Relaxed point defects in La2MoO6 (I41/acd)

Each is one defect in a periodic cell, named by the atoms that it adds and removes. Nearby atoms may have rearranged, and its site needn't be the most stable one. Unless it was free, the lattice is the bulk crystal's, which may come from another functional.

O in place of one Mo atom (La32Mo15O97, charge -5, atomic moments summing to 0.9 μB), loosely relaxed in r2SCAN:
144
Lattice="0 11.6004 0 11.6004 0 0 -2.9001 -2.9001 -16.0574" pbc="T T T"
O 7.206 -2.817 -15.964
O -1.453 -0.004 -16.022
O 1.432 0.059 -16.016
O -1.48 2.886 -16.017
O 1.407 2.944 -16.029
O 4.304 2.901 -16.05
O 4.319 5.793 -15.961
La 2.909 -1.462 -14.927
La 5.795 1.485 -14.904
La 8.637 4.417 -14.901
La -0.037 7.253 -14.907
La 8.682 -1.411 -14.836
La -0.026 1.474 -14.823
La 2.858 4.368 -14.835
La 5.76 7.289 -14.832
O 4.764 -2.369 -13.197
O 1.035 -0.522 -13.168
O 6.729 -0.441 -13.177
O 3.932 0.446 -13.186
O 7.654 2.521 -13.186
O 4.837 3.376 -13.151
O 6.779 5.333 -13.156
O -1.88 6.224 -13.178
O 1.827 8.276 -13.182
O -0.947 9.168 -13.197
O -1.998 0.579 -13.139
O 1.967 2.36 -13.121
O -0.99 3.422 -13.149
O 0.957 5.361 -13.147
O 3.784 6.35 -13.109
O 7.769 8.162 -13.136
Mo 0.093 -1.544 -12.06
Mo 5.705 -1.369 -12.057
Mo 2.956 1.389 -12.018
Mo 8.628 1.555 -12.029
Mo 5.856 4.305 -12.03
Mo -0.051 4.418 -12.018
Mo 8.743 7.186 -12.03
Mo 2.795 7.316 -12.009
O -0.886 -0.54 -10.991
O 6.684 9.236 -10.976
O 4.762 -0.411 -10.874
O 1.958 0.438 -10.892
O 7.698 0.525 -10.923
O 3.876 2.407 -10.884
O -1.957 2.47 -10.893
O 6.814 3.337 -10.865
O 0.926 3.433 -10.916
O 4.873 5.271 -10.92
O -1.013 5.381 -10.857
O 7.751 6.247 -10.88
O 1.904 6.289 -10.857
O -1.908 8.204 -10.933
O 3.828 8.26 -10.917
O 1.026 9.09 -10.857
La 8.701 -1.448 -9.292
La 0.027 1.424 -9.241
La 5.78 1.47 -9.152
La 2.911 4.338 -9.182
La 5.822 7.222 -9.238
La 2.874 -1.473 -9.138
La 8.721 4.375 -9.134
La 0.026 7.225 -9.135
O -1.474 0.021 -8.162
O 7.287 8.669 -8.15
O 7.2 -0.005 -8.081
O -1.434 8.742 -8.104
O 1.404 -0.013 -7.965
O 4.292 -0.011 -7.966
O -1.368 2.887 -8.03
O 1.515 2.857 -8.01
O 7.304 2.909 -7.958
O 1.456 5.75 -7.952
O 4.349 5.776 -8.004
O 7.214 5.796 -7.968
O 4.406 8.662 -8.034
O 4.381 2.912 -7.93
O 10.139 5.813 -7.919
O 1.484 8.667 -7.916
La 8.773 1.384 -6.756
La 5.869 10.074 -6.754
La 2.844 1.411 -6.679
La 0.023 4.269 -6.66
La 5.83 4.405 -6.675
La 2.977 7.229 -6.66
La 8.747 7.376 -6.641
La -0.119 10.103 -6.636
O 8.581 10.276 -6.045
O 7.793 -0.529 -5.3
O -0.893 0.501 -5.297
O 6.745 8.163 -5.293
O 10.367 8.467 -5.272
O 4.831 0.484 -5.187
O 6.738 2.423 -5.176
O 9.627 3.298 -5.246
O 3.939 9.211 -5.238
O 1.953 -0.575 -5.078
O 2.047 5.215 -5.148
O 7.844 5.307 -5.076
O 0.87 2.35 -5.035
O 3.963 3.256 -5.048
O -0.826 5.934 -5.005
O 4.927 6.372 -5.039
O 1.297 8.086 -5.011
Mo -0.108 7.353 -4.124
Mo 5.745 1.488 -4.039
Mo 2.952 4.282 -3.959
Mo 8.809 4.3 -3.99
Mo 2.952 10.055 -3.99
Mo -0.195 1.359 -3.843
Mo 5.896 7.445 -3.84
O 6.783 0.471 -3.054
O 3.927 -0.488 -2.937
O 1.129 0.656 -2.854
O 10.601 2.744 -2.928
O 7.738 3.341 -2.939
O 0.896 6.367 -2.866
O 4.507 8.23 -2.922
O 10.212 0.17 -2.781
O 4.832 2.399 -2.77
O 1.944 3.404 -2.804
O 3.862 5.278 -2.82
O 9.585 5.339 -2.76
O 6.612 6.13 -2.846
O 7.079 8.648 -2.777
O 1.911 9.281 -2.765
O 10.643 8.198 -2.736
La 8.777 1.445 -1.364
La 8.607 7.348 -1.373
La 5.81 10.068 -1.367
La -0.104 10.249 -1.378
La 5.783 4.369 -1.25
La -0.017 4.455 -1.313
La 2.797 7.255 -1.311
La 2.877 1.47 -1.25
O 7.245 11.565 -0.112
O 1.401 0.001 -0.008
O 4.318 0.042 -0.035
O 7.245 2.892 -0.045
O 10.162 2.969 -0.021
O 10.116 5.888 -0.02
O 1.409 8.686 -0.019
O 4.327 8.726 -0.018
O 10.077 8.823 -0.021

La in place of one O atom (La33Mo16O95, charge +3), loosely relaxed in r2SCAN:
144
Lattice="0 11.6004 0 11.6004 0 0 -2.9001 -2.9001 -16.0574" pbc="T T T"
O 1.502 0.048 -16.027
O -1.434 2.914 -16.027
O 4.38 2.87 -15.964
O 1.452 5.862 -15.958
O 1.52 -2.846 -15.919
O 4.361 0.053 -15.89
O 7.254 0.164 -15.929
O 7.269 3.003 -15.922
O -1.362 5.774 -15.903
O -1.318 8.67 -15.914
La 8.74 -1.409 -14.874
La 0.021 1.468 -14.808
La 2.924 4.374 -14.8
La 5.81 7.274 -14.808
La 2.913 -1.4 -14.722
La 8.752 4.367 -14.722
La 5.82 1.536 -14.609
La 0.084 7.265 -14.602
O 7.68 8.281 -13.38
O 6.764 5.367 -13.326
O 4.028 6.23 -13.263
O 4.848 9.171 -13.308
O 6.804 -0.513 -13.164
O 0.997 -0.429 -13.211
O -1.806 0.398 -13.229
O 1.804 2.54 -13.182
O -0.94 3.348 -13.204
O -0.986 -2.341 -13.12
O 3.76 0.599 -13.072
O 7.867 2.375 -13.11
O 4.802 3.467 -13.104
O 1.072 5.27 -13.106
O -2.013 6.348 -13.099
O 2.053 8.129 -13.087
Mo 5.864 -1.566 -12.096
Mo 5.754 4.542 -12.074
Mo 8.537 7.329 -12.075
Mo -0.054 -1.295 -12.044
Mo 8.859 1.384 -12.031
Mo 2.737 1.545 -11.986
Mo 0.128 4.196 -12.045
Mo 3.072 7.158 -12.02
O 4.932 -0.599 -10.96
O 6.686 3.526 -10.984
O -0.832 5.205 -10.976
O 7.578 6.254 -11.011
O 3.997 8.256 -10.98
O 6.88 9.019 -11.022
O 0.882 9.281 -10.957
O -1.044 -0.347 -10.87
O 1.823 0.471 -10.895
O 7.803 0.489 -10.938
O -1.827 2.417 -10.904
O 3.781 2.431 -10.87
O 4.731 5.475 -10.917
O 2.056 6.285 -10.862
O 9.559 8.193 -10.934
O 1.07 3.239 -10.834
La 8.701 4.306 -9.356
La 2.847 -1.459 -9.341
La 8.71 -1.437 -9.28
La 5.765 1.486 -9.344
La 0.033 7.214 -9.345
La 5.773 7.227 -9.272
La -0.011 1.438 -9.175
La 2.89 4.335 -9.184
O 7.177 0.033 -8.156
O -1.463 5.75 -8.152
O -1.38 8.67 -8.156
O 4.26 0.025 -8.142
O 7.257 2.901 -8.093
O 7.217 5.741 -8.106
O 1.48 8.669 -8.071
O 4.314 8.692 -8.096
O 7.269 8.692 -8.133
O 1.422 -0.044 -8.011
O 4.384 2.888 -7.999
O 10.137 2.907 -8.017
O 1.399 5.794 -8.003
O 10.104 -0.017 -7.868
O 1.47 2.892 -7.909
O 4.319 5.793 -7.928
La 8.722 7.162 -6.983
La 5.704 10.183 -6.979
La 2.892 1.401 -6.779
La 8.608 1.491 -6.843
La -0.049 4.345 -6.784
La 5.81 4.336 -6.789
La 2.88 7.253 -6.781
La 0.033 10.055 -6.84
O 7.577 -0.414 -5.405
O 9.721 9.015 -5.403
O 0.442 1.889 -5.261
O 6.816 8.28 -5.332
O 4.823 0.43 -5.15
O 10.581 6.261 -5.159
O 1.962 -0.527 -5.063
O 6.76 2.409 -5.127
O 3.864 3.365 -5.14
O 9.615 3.408 -5.069
O 1.918 5.322 -5.14
O 7.734 5.426 -5.131
O 0.939 8.214 -5.118
O 3.965 9.179 -5.127
O 4.969 6.42 -4.963
Mo 8.16 9.618 -4.849
Mo 5.863 1.351 -4.028
Mo 2.858 4.31 -4.031
Mo 8.701 4.465 -3.999
Mo -0.115 7.307 -4.026
Mo 3.01 10.15 -3.993
O 10.263 0.096 -3.809
Mo 5.92 7.38 -3.849
Mo -0.078 1.365 -3.662
O 1.775 3.236 -3.119
O 7.432 8.91 -3.103
O 6.964 0.398 -2.962
O 10.522 8.398 -2.957
O 4.937 2.31 -2.852
O 7.709 3.509 -2.858
O 0.856 6.39 -2.853
O 2.047 9.161 -2.857
O 3.966 -0.46 -2.836
O 3.76 5.204 -2.784
O 9.697 5.415 -2.841
O 6.763 6.26 -2.767
O 4.793 8.209 -2.762
O 1.151 0.545 -2.67
O 10.691 2.593 -2.682
La 8.932 10.377 -2.09
La 3.004 1.477 -1.194
La 8.684 1.865 -1.172
La 0.024 4.448 -1.197
La 5.788 4.382 -1.204
La 8.707 7.11 -1.178
La 2.927 7.235 -1.203
La 0.416 10.127 -1.163
La 5.656 10.16 -1.181
O 10.246 0.123 -0.476
O 7.43 11.552 -0.25
O 10.131 8.911 -0.239
O 1.48 2.895 -0.072
O 7.305 8.73 -0.126
O 4.384 5.861 -0.006

La in place of one O atom (La33Mo16O95, charge +5), loosely relaxed in r2SCAN:
144
Lattice="0 11.6004 0 11.6004 0 0 -2.9001 -2.9001 -16.0574" pbc="T T T"
O 1.483 0.058 -16.032
O 4.307 0.084 -15.965
O -1.427 2.885 -16.038
O 1.487 5.868 -16.023
O 4.491 5.875 -16.012
O 7.373 6.159 -15.973
O -1.361 8.639 -16.031
O 1.55 -2.816 -15.941
O 7.292 3.005 -15.94
O -1.293 5.703 -15.933
La 8.778 -1.37 -14.899
La 0.023 1.468 -14.785
La 2.903 4.344 -14.805
La 2.92 -1.351 -14.7
La 5.834 1.496 -14.674
La 8.792 4.349 -14.689
La 0.073 7.273 -14.643
La 5.676 7.104 -14.243
O 7.7 8.283 -13.418
O 6.82 -0.481 -13.285
O -1.845 0.379 -13.293
O -1.028 -2.368 -13.239
O 0.973 -0.462 -13.152
O 1.898 2.515 -13.198
O 4.694 3.279 -13.218
O -0.885 3.387 -13.175
O 4.849 9.181 -13.151
O 3.88 0.565 -13.103
O 7.85 2.35 -13.139
O 6.626 5.164 -13.095
O 1.073 5.358 -13.132
O 3.835 6.127 -13.115
O -1.933 6.41 -13.135
O 1.944 8.168 -13.11
Mo 5.93 -1.458 -12.085
Mo -0.103 -1.367 -12.068
Mo 8.82 1.337 -12.057
Mo 8.688 7.453 -12.094
Mo 2.943 1.63 -12.035
Mo 5.605 4.222 -11.965
Mo 0.122 4.31 -12.022
Mo 2.83 7.132 -11.981
O 6.932 9.091 -11.052
O 7.763 0.402 -10.99
O -0.901 5.26 -10.965
O 7.754 6.411 -11.039
O -1.9 8.366 -10.952
O 0.874 9.278 -10.95
O 4.981 -0.541 -10.927
O -1.032 -0.331 -10.937
O 2.031 0.625 -10.92
O -1.884 2.369 -10.933
O 3.966 2.598 -10.899
O 6.704 3.325 -10.932
O 3.831 8.132 -10.946
O 1.071 3.347 -10.848
O 4.756 5.298 -10.832
O 1.857 6.242 -10.803
La 8.704 4.332 -9.359
La 2.866 -1.437 -9.34
La 8.735 -1.401 -9.273
La 5.821 1.478 -9.292
La 5.766 7.23 -9.3
La 0.003 7.292 -9.286
La 0.021 1.486 -9.225
La 2.883 4.35 -9.134
O 1.441 0.001 -8.064
O 4.296 0.017 -8.127
O 7.233 0.05 -8.113
O -1.432 2.946 -8.064
O 7.202 5.771 -8.148
O 10.115 5.803 -8.139
O -1.393 8.735 -8.09
O 4.331 8.698 -8.12
O 7.253 8.701 -8.143
O 10.144 0.039 -7.967
O 4.402 2.892 -7.994
O 7.302 2.928 -8.044
O 1.396 5.848 -7.977
O 1.487 8.732 -8.033
O 4.315 5.817 -7.923
O 1.461 2.908 -7.835
La 8.68 7.223 -6.971
La 5.752 10.16 -6.973
La 2.959 1.396 -6.818
La 8.711 1.517 -6.834
La -0.07 4.435 -6.822
La 5.831 4.352 -6.802
La 2.883 7.294 -6.787
La 0.041 10.176 -6.823
O 7.602 -0.505 -5.457
O 9.6 9.063 -5.422
O 2.083 -0.554 -5.183
O 3.876 3.359 -5.169
O 9.631 3.505 -5.163
O 7.741 5.496 -5.202
O 6.982 8.465 -5.209
O 4.745 0.357 -5.129
O -0.551 0.827 -5.114
O 6.696 2.324 -5.126
O 1.922 5.321 -5.15
O 10.457 6.195 -5.134
O 0.782 8.166 -5.084
O 4.104 9.185 -5.141
O 5.004 6.475 -5.029
Mo 8.399 9.898 -4.482
Mo 2.904 4.338 -4.053
Mo 8.789 4.602 -4.091
Mo 3.153 10.226 -4.066
Mo 5.751 1.356 -4.012
Mo -0.185 7.217 -3.98
Mo 5.968 7.464 -3.974
O 9.561 -0.541 -3.591
Mo -0.526 0.878 -3.353
O 1.853 3.299 -3.089
O 7.756 3.649 -2.984
O 2.193 9.179 -2.983
O 7.625 9.172 -2.952
O 1.109 0.426 -2.9
O 6.857 0.442 -2.939
O 4.878 2.4 -2.853
O 10.634 2.515 -2.918
O 3.842 5.288 -2.859
O 0.897 6.37 -2.851
O 6.876 6.409 -2.883
O 10.498 8.325 -2.887
O 4.004 -0.382 -2.789
O 9.783 5.461 -2.806
O 4.928 8.299 -2.804
O 10.506 0.321 -1.441
La 8.553 1.963 -1.333
La 0.062 4.42 -1.256
La 5.741 4.408 -1.274
La 2.973 7.191 -1.264
La 0.57 9.976 -1.28
La 8.922 10.254 -1.325
La 2.991 1.501 -1.244
La 8.72 7.037 -1.172
La 5.638 10.201 -1.167
O 1.474 2.878 -0.08
O 7.632 0.031 -0.022
O 10.134 2.994 -0.017
O 7.273 5.771 -0.005
O 4.379 5.851 -0.022

La in place of one O atom (La33Mo16O95, charge +4, atomic moments summing to 0.9 μB), loosely relaxed in r2SCAN:
144
Lattice="0 11.6004 0 11.6004 0 0 -2.9001 -2.9001 -16.0574" pbc="T T T"
O 1.499 0.047 -16.017
O -1.436 2.909 -16.018
O 4.383 2.863 -15.971
O 1.444 5.863 -15.966
O 1.549 -2.841 -15.91
O 4.35 0.046 -15.878
O 7.247 0.188 -15.939
O 7.277 3.03 -15.91
O -1.367 5.761 -15.894
O -1.291 8.661 -15.927
La 8.741 -1.41 -14.894
La 0.014 1.461 -14.8
La 2.915 4.365 -14.802
La 2.891 -1.374 -14.683
La 8.776 4.345 -14.683
La 5.769 7.237 -14.698
La 5.819 1.542 -14.596
La 0.088 7.26 -14.591
O 7.665 8.285 -13.376
O 6.753 5.338 -13.32
O 4.849 9.173 -13.301
O 6.815 -0.513 -13.175
O 0.976 -0.439 -13.208
O -1.801 0.379 -13.235
O 1.792 2.554 -13.181
O -0.93 3.35 -13.203
O 4.019 6.205 -13.247
O -1.012 -2.353 -13.126
O 3.748 0.617 -13.063
O 7.874 2.354 -13.1
O 4.78 3.452 -13.098
O 1.084 5.277 -13.103
O -2.011 6.366 -13.092
O 2.051 8.117 -13.072
Mo 5.884 -1.565 -12.098
Mo 5.733 4.524 -12.066
Mo 8.546 7.35 -12.066
Mo -0.088 -1.3 -12.048
Mo 8.862 1.353 -12.024
Mo 2.732 1.57 -11.976
Mo 0.146 4.193 -12.045
Mo 3.057 7.14 -12.003
O 4.942 -0.602 -10.974
O 6.677 3.516 -10.983
O -0.822 5.196 -10.982
O 7.59 6.266 -11.017
O 3.984 8.24 -10.974
O 6.888 9.02 -11.009
O 0.858 9.285 -10.963
O -1.067 -0.343 -10.87
O 1.821 0.485 -10.898
O 7.797 0.469 -10.93
O -1.828 2.399 -10.909
O 3.783 2.446 -10.856
O 4.728 5.471 -10.904
O 9.565 8.209 -10.915
O 1.083 3.234 -10.828
O 2.041 6.275 -10.842
La 2.835 -1.455 -9.368
La 5.77 1.49 -9.356
La 8.705 4.296 -9.382
La 0.032 7.219 -9.353
La 8.709 -1.434 -9.262
La 5.776 7.23 -9.267
La -0.014 1.437 -9.177
La 2.89 4.336 -9.173
O 4.249 0.033 -8.168
O -1.457 5.739 -8.173
O 7.171 0.043 -8.141
O 7.264 2.903 -8.103
O 7.224 5.737 -8.121
O -1.376 8.666 -8.137
O 1.479 8.676 -8.082
O 4.307 8.7 -8.111
O 7.272 8.701 -8.092
O 1.421 -0.046 -8.02
O 4.39 2.887 -7.999
O 10.134 2.908 -8.025
O 1.398 5.801 -7.999
O 10.103 -0.017 -7.863
O 1.468 2.892 -7.899
O 4.325 5.799 -7.919
La 8.736 7.13 -7.008
La 5.669 10.203 -7.006
La 2.893 1.402 -6.786
La 8.619 1.505 -6.849
La -0.048 4.348 -6.79
La 5.815 4.327 -6.801
La 2.871 7.259 -6.794
La 0.044 10.066 -6.846
O 7.591 -0.475 -5.433
O 6.848 8.314 -5.353
O 9.661 9.03 -5.426
O 0.364 1.808 -5.272
O 4.822 0.428 -5.161
O 10.575 6.262 -5.166
O 1.996 -0.545 -5.089
O 6.758 2.403 -5.135
O 3.872 3.366 -5.148
O 9.599 3.441 -5.093
O 1.92 5.328 -5.146
O 7.727 5.476 -5.121
O 0.929 8.213 -5.122
O 4.018 9.172 -5.116
O 4.984 6.436 -4.955
Mo 8.134 9.594 -4.803
Mo 5.843 1.366 -4.03
Mo 2.86 4.31 -4.039
Mo 8.704 4.495 -4.009
Mo -0.103 7.288 -4.026
Mo 3.041 10.152 -4.003
O 10.202 0.035 -3.782
Mo 5.927 7.388 -3.848
Mo -0.128 1.312 -3.665
O 1.774 3.232 -3.143
O 7.468 8.946 -3.083
O 6.953 0.397 -3.001
O 10.518 8.387 -2.989
O 7.704 3.539 -2.876
O 2.08 9.154 -2.874
O 3.98 -0.452 -2.835
O 4.929 2.326 -2.843
O 3.764 5.208 -2.794
O 9.704 5.426 -2.838
O 6.762 6.283 -2.766
O 0.872 6.383 -2.843
O 4.817 8.208 -2.758
O 1.143 0.526 -2.698
O 10.677 2.582 -2.709
La 8.985 10.421 -1.917
La 3.007 1.481 -1.201
La 8.682 1.919 -1.189
La 0.032 4.449 -1.205
La 5.777 4.379 -1.202
La 8.71 7.108 -1.164
La 2.923 7.22 -1.203
La 0.47 10.121 -1.18
La 5.655 10.165 -1.169
O 10.31 0.183 -0.543
O 10.087 8.994 -0.272
O 7.519 11.51 -0.29
O 1.478 2.893 -0.087
O 7.297 8.724 -0.103
O 4.379 5.855 -0.009

La in place of one Mo atom (La33Mo15O96, charge -3), loosely relaxed in r2SCAN:
144
Lattice="0 11.6004 0 11.6004 0 0 -2.9001 -2.9001 -16.0574" pbc="T T T"
O 1.433 -2.86 -16.053
O 4.352 -0.021 -16.051
O 7.284 0.063 -16.039
O 4.319 2.842 -16.035
O 1.429 5.805 -16.033
O 7.236 5.856 -16.019
O 4.363 8.646 -16.027
O -1.43 8.69 -16.04
O 7.255 -2.845 -15.898
O 4.343 5.749 -15.894
La 2.907 -1.456 -14.876
La 0.003 1.448 -14.914
La 8.698 4.355 -14.879
La 8.735 -1.42 -14.816
La 5.804 1.455 -14.841
La 2.867 4.319 -14.811
La -0.003 7.245 -14.842
La 5.799 7.253 -14.762
O 1.031 -0.465 -13.223
O 6.733 -0.501 -13.187
O -1.891 0.522 -13.209
O 3.87 0.493 -13.178
O 1.894 2.406 -13.167
O 7.751 2.456 -13.207
O -0.993 3.336 -13.209
O -1.927 6.231 -13.219
O 1.921 8.204 -13.195
O -0.923 9.215 -13.178
O 4.768 9.179 -13.156
O 4.83 3.402 -13.148
O 0.955 5.276 -13.137
O 6.791 5.342 -13.138
O 3.881 6.274 -13.08
O 7.735 8.182 -13.116
Mo 0.071 -1.429 -12.067
Mo 8.755 1.514 -12.08
Mo 5.751 -1.436 -12.044
Mo 2.87 1.429 -12.044
Mo -0.039 4.3 -12.042
Mo 5.809 4.362 -12.019
Mo 8.708 7.169 -12.044
Mo 2.888 7.278 -12.014
O -0.922 -0.465 -10.955
O 7.779 0.515 -11.002
O -1.904 8.17 -10.973
O 4.804 -0.437 -10.913
O 1.904 0.441 -10.921
O 3.817 2.417 -10.911
O -1.891 2.473 -10.908
O 6.783 3.349 -10.93
O 0.94 3.363 -10.889
O -1.003 5.313 -10.939
O 7.738 6.237 -10.866
O 1.932 6.288 -10.889
O 3.863 8.247 -10.882
O 1.018 9.173 -10.932
O 6.725 9.2 -10.92
O 4.856 5.296 -10.842
La 8.705 -1.453 -9.342
La 5.768 1.484 -9.271
La 0.027 7.217 -9.267
La 2.902 -1.449 -9.232
La -0.008 1.446 -9.22
La 8.697 4.347 -9.232
La 2.895 4.353 -9.185
La 5.805 7.253 -9.216
O 7.201 0 -8.202
O -1.401 8.701 -8.189
O 10.093 -0.014 -8.08
O 7.309 8.712 -8.076
O 1.424 0.006 -8.029
O 4.292 0.036 -8.036
O -1.407 2.911 -8.026
O 1.48 2.897 -7.961
O 4.372 2.915 -7.994
O 7.252 2.918 -8.038
O 1.422 5.784 -7.984
O 4.314 5.805 -7.955
O 7.202 5.788 -8.02
O 10.143 5.779 -8.04
O 1.508 8.668 -8.04
O 4.378 8.695 -8.022
La 8.642 1.405 -6.79
La 8.756 7.293 -6.785
La -0.042 10.097 -6.79
La 5.841 10.205 -6.791
La 2.875 1.416 -6.73
La -0.033 4.327 -6.731
La 5.829 4.37 -6.732
La 2.921 7.285 -6.727
O 7.345 -0.087 -5.381
O 10.055 8.789 -5.375
O 1.918 -0.494 -5.152
O 10.425 0.268 -5.162
O 4.764 0.455 -5.194
O 6.782 2.493 -5.194
O 9.639 3.356 -5.155
O 10.619 6.212 -5.196
O 1.035 8.251 -5.196
O 6.975 8.433 -5.16
O 3.859 3.369 -5.134
O 1.938 5.331 -5.125
O 7.756 5.339 -5.149
O 3.881 9.199 -5.148
O 0.69 2.152 -5.045
O 5.108 6.551 -5.042
Mo 6.04 1.21 -4.182
Mo -0.244 7.497 -4.184
Mo 2.9 4.348 -4.014
Mo 8.698 4.345 -4.015
Mo 2.899 10.153 -4.014
La 8.698 10.152 -4.014
Mo -0.245 1.209 -3.846
Mo 6.043 7.494 -3.843
O 5.095 2.144 -2.986
O 0.7 6.565 -2.985
O 3.89 -0.507 -2.875
O 6.981 0.277 -2.871
O 1.918 3.388 -2.9
O 7.746 3.366 -2.874
O 3.882 5.307 -2.899
O 9.651 5.329 -2.883
O 10.414 8.427 -2.869
O 1.908 9.212 -2.878
O 1.039 0.468 -2.835
O 10.604 2.489 -2.834
O 6.794 6.217 -2.83
O 4.758 8.233 -2.831
O 10.063 -0.091 -2.654
O 7.333 8.797 -2.653
La 2.921 1.416 -1.297
La 5.84 4.328 -1.295
La -0.039 4.374 -1.299
La 2.881 7.283 -1.297
La 8.757 1.413 -1.239
La 8.642 7.293 -1.24
La 5.838 10.093 -1.24
La -0.041 10.207 -1.242
O 4.356 2.929 -0.084
O 1.448 5.768 -0.081
O 1.462 2.869 -0.048
O 4.342 5.828 -0.041
O 10.148 5.826 -0.006
O 1.468 8.657 -0.008

La in place of one Mo atom (La33Mo15O96, charge -2, atomic moments summing to 0.9 μB), loosely relaxed in r2SCAN:
144
Lattice="0 11.6004 0 11.6004 0 0 -2.9001 -2.9001 -16.0574" pbc="T T T"
O 1.441 -2.865 -16.024
O 4.346 -0.023 -16.041
O 7.257 0.06 -16.048
O 4.322 2.85 -16.034
O 7.245 2.934 -16.042
O -1.432 5.756 -16.048
O 1.439 5.807 -16.026
O 7.258 5.852 -16.038
O -1.431 8.664 -16.04
O 4.361 8.668 -16.042
O 4.353 5.758 -15.891
La 8.719 -1.431 -14.865
La -0.001 1.446 -14.879
La 2.903 -1.462 -14.835
La 5.803 1.464 -14.821
La 2.875 4.322 -14.794
La 8.69 4.352 -14.843
La 0.009 7.244 -14.809
La 5.805 7.258 -14.805
O -0.944 -2.378 -13.183
O 1.01 -0.458 -13.201
O 6.746 -0.505 -13.198
O -1.9 0.49 -13.212
O 3.859 0.49 -13.166
O 1.887 2.408 -13.169
O 7.749 2.435 -13.196
O -0.988 3.345 -13.198
O 6.783 5.336 -13.17
O -1.929 6.263 -13.193
O 1.937 8.201 -13.173
O 7.735 8.219 -13.2
O 4.792 9.167 -13.172
O 4.832 3.393 -13.146
O 0.965 5.283 -13.138
O 3.899 6.27 -13.112
Mo 5.781 -1.459 -12.054
Mo 0.03 -1.416 -12.056
Mo 8.747 1.48 -12.075
Mo 8.687 7.228 -12.066
Mo 2.86 1.433 -12.038
Mo -0.02 4.297 -12.037
Mo 5.807 4.373 -12.031
Mo 2.916 7.26 -12.02
O 7.761 0.496 -10.991
O -1.925 8.206 -10.975
O 4.83 -0.471 -10.922
O -0.953 -0.448 -10.93
O 1.903 0.446 -10.906
O -1.902 2.443 -10.911
O 3.82 2.415 -10.912
O 0.954 3.35 -10.887
O 6.782 3.373 -10.931
O -0.982 5.3 -10.932
O 4.849 5.315 -10.865
O 1.951 6.28 -10.894
O 7.724 6.271 -10.912
O 3.883 8.24 -10.892
O 0.981 9.189 -10.931
O 6.764 9.168 -10.939
La 8.71 -1.444 -9.32
La 5.777 1.483 -9.29
La 0.027 7.224 -9.284
La 2.895 -1.45 -9.24
La -0.014 1.436 -9.201
La 8.701 4.345 -9.244
La 2.897 4.351 -9.202
La 5.811 7.262 -9.228
O 7.203 0.012 -8.203
O -1.392 8.7 -8.197
O 4.3 0.032 -8.054
O 10.141 5.788 -8.059
O 7.309 8.721 -8.067
O 1.419 -0.006 -8.014
O 10.098 -0.017 -7.992
O -1.418 2.91 -8.023
O 1.479 2.894 -7.978
O 4.375 2.914 -8.004
O 7.257 2.91 -8.039
O 1.425 5.787 -8.001
O 4.319 5.807 -7.973
O 7.211 5.79 -8.038
O 1.5 8.672 -8.037
O 4.377 8.699 -8.033
La 2.89 1.423 -6.759
La 8.614 1.414 -6.779
La -0.028 4.344 -6.762
La 5.821 4.376 -6.752
La 8.765 7.291 -6.808
La -0.044 10.059 -6.774
La 5.839 10.214 -6.808
La 2.924 7.276 -6.745
O 7.368 -0.126 -5.386
O 10.01 8.807 -5.383
O 4.759 0.462 -5.182
O 6.77 2.489 -5.176
O 7.757 5.342 -5.164
O 10.625 6.202 -5.189
O 1.028 8.224 -5.174
O 6.919 8.387 -5.155
O 3.882 9.204 -5.16
O 1.911 -0.484 -5.117
O 0.777 2.244 -5.107
O 3.862 3.378 -5.135
O 9.652 3.353 -5.121
O 1.935 5.332 -5.128
O 5.04 6.484 -5.059
O 10.461 0.299 -4.966
Mo 6.009 1.23 -4.162
Mo -0.225 7.455 -4.159
Mo 2.897 4.351 -4.015
Mo 8.694 4.363 -4.017
La 8.604 10.057 -4.033
Mo 2.914 10.15 -4.011
Mo -0.106 1.345 -3.854
Mo 5.981 7.44 -3.871
O 5.062 2.172 -2.967
O 0.726 6.516 -2.96
O 3.905 -0.517 -2.866
O 6.965 0.298 -2.877
O 1.911 3.378 -2.907
O 7.749 3.375 -2.87
O 3.866 5.303 -2.877
O 9.641 5.351 -2.881
O 6.762 6.194 -2.854
O 4.725 8.202 -2.854
O 10.436 8.402 -2.876
O 1.914 9.21 -2.876
O 1.081 0.537 -2.817
O 10.669 2.524 -2.819
O 10.059 -0.1 -2.696
O 7.321 8.793 -2.636
La 2.949 1.423 -1.268
La 5.82 4.338 -1.278
La -0.029 4.4 -1.274
La 2.888 7.263 -1.278
La 8.679 1.483 -1.248
La 8.635 7.286 -1.235
La 0.031 10.128 -1.249
La 5.831 10.089 -1.236
O 10.156 0.042 -0.034
O 1.458 2.867 -0.043
O 4.359 2.928 -0.049
O 1.446 5.771 -0.047
O 4.34 5.824 -0.024
